LaIn2AuO6 (P-1)

LaIn2AuO6 was derived from Sc3AuO6 (P-1; itself a constructed crystal) by replacing 66.7% of the Sc by In in an ordered pattern, then replacing Sc by La.

r2SCAN: meta-GGA DFT, gave the structure
HSE06: hybrid DFT, relaxed for itself
PBEsol: plane-wave DFT, relaxed for itself

Computing times, on virtual CPUs of a shared AMD EPYC server
Method | k-points | One run
r2SCAN | 8×5×4 | 96 s on 1 CPU
PBEsol | 8×5×4 | 66 s on 1 CPU
r2SCAN (second run) | 8×5×4 | 56 s on 1 CPU
HSE06 | 5×3×3 | 92 s on 1 CPU
r2SCAN0+SOC | 5×3×3 | 3 min on 6 CPUs
One run is the wall time to compute the 10-atom cell from scratch, at fixed geometry with those k-points, plus any analysis of its bands, orbitals and charges, which differs between methods. Semilocal runs correct the energies, forces and stresses of HSE06 and r2SCAN0+SOC for a coarse k-mesh, and a single run's time leaves them out.

The cell's proportions changed by 40% as it relaxed. The HSE06 k-mesh is coarse, which can put its gap about 0.05 eV off.

Property | Method and value
Band gap (eV) | r2SCAN gives 2.33, HSE06 gives 3.56, PBEsol gives 2.04
Formation energy (eV/atom) | r2SCAN gives −1.837, HSE06 gives −1.629, PBEsol gives −1.678
Volume per atom (Å³) | r2SCAN gives 13.83, HSE06 gives 13.78, PBEsol gives 13.70
Mean static permittivity | r2SCAN gives 14.5, PBEsol gives 15.4
Bulk modulus (GPa) | HSE06 gives 130, PBEsol gives 125
Harmonic-mean hole mass (m_e) | HSE06 gives 1.72

In r2SCAN the gap is nearly direct; the valence edge is mainly O p; the conduction edge is mainly O p and Au d. r2SCAN0 typically makes a semiconductor's gap 0.7 eV too wide. The hybrid r2SCAN0+SOC in a DFT program disagrees on the band gap, giving 4.69 eV.

At 0 K, r2SCAN finds no imaginary vibration at the zone centre.

Triclinic, P-1 (No. 2), with a = 3.889 Å, b = 5.698 Å, c = 6.673 Å, α = 95.7°, β = 106.7°, γ = 98.8°
O 2i (0.371, 0.260, 0.210), 2i (0.230, 0.728, 0.110), 2i (0.058, 0.270, 0.526)
La 1f (1/2, 0, 1/2)
In 2i (0.083, 0.549, 0.764)
Au 1a (0, 0, 0)

La has 8 O at 2.41 to 2.72 Å; In has 6 O at 2.11 to 2.30 Å; Au has 4 O at 2.00 to 2.01 Å.